Relaxed surfaces of Cs10Ge4S16Mo (Cm)

Miller indices refer to the conventional cell with roughly a = 13.5 Å, b = 7.2 Å, c = 24.6 Å, beta = 104.7°. A slab's termination, or an adsorbate's site, needn't be the most stable one. Unless it was free, the lattice is the bulk crystal's, which may come from another functional.

A (001) slab (10 Cs, 4 Ge, 1 Mo and 16 S atoms), relaxed in r2SCAN with the first 17 atoms held:
31
Lattice="7.2062 0 0 3.6031 6.9421 0 0 0 36.9315" pbc="T T F"
Ge 3.603 3.313 12.891
Cs 7.206 5.849 12.96
S 3.603 5.441 13.279
Cs 7.206 1.789 14.394
S 3.603 2.011 14.609
S 7.206 4.632 16.483
Cs 3.603 4.853 16.741
S 7.206 1.206 17.821
Cs 3.603 0.78 18.198
Ge 7.206 3.338 18.217
S 5.526 3.883 19.693
S 8.887 3.883 19.693
Cs 7.206 0.111 21.156
Ge 7.206 4.465 21.175
S 7.206 6.584 21.554
Cs 3.603 2.723 22.823
S 7.206 3.162 22.884
S 3.603 3.497 8.2
Cs 7.206 3.88 8.413
S 3.603 0.068 9.58
Ge 3.603 2.203 9.911
Cs 3.603 6.534 10.014
S 1.922 2.774 11.408
S 5.284 2.774 11.408
Cs 7.206 5.171 25.636
S 1.836 1.719 25.917
S 5.37 1.719 25.917
S 3.603 4.686 26.827
Mo 3.603 2.482 26.953
Cs 7.206 0.744 28.662
S 3.603 1.766 29.024
